Relaxed structures: Ni2Ga with Cu on 1 of 16 Ni sites

The cell and atoms relaxed within their starting symmetry. The learned potential PET-MAD chose the sites of any additives.

The crystal (CuGa8Ni15), relaxed in r2SCAN:
{"group": "P-1", "cell": {"a": 5.874, "b": 7.166, "c": 7.356, "alpha": 75.13, "beta": 71.76, "gamma": 70.78}, "sites": [["Cu", "1b", 0, 0, 0.5], ["Ga", "2i", 0.1909, 0.502, 0.0778], ["Ga", "2i", 0.1925, 0.5033, 0.5751], ["Ga", "2i", 0.3116, 0.9973, 0.1688], ["Ga", "2i", 0.3124, 0.9964, 0.6768], ["Ni", "1a", 0, 0, 0], ["Ni", "2i", 0.0814, 0.7396, 0.2939], ["Ni", "2i", 0.0817, 0.7385, 0.796], ["Ni", "2i", 0.2484, 0.2527, 0.8745], ["Ni", "2i", 0.2528, 0.247, 0.3753], ["Ni", "2i", 0.4178, 0.7581, 0.9565], ["Ni", "2i", 0.4185, 0.7633, 0.4541], ["Ni", "2i", 0.4998, 0.4995, 0.2509]]}
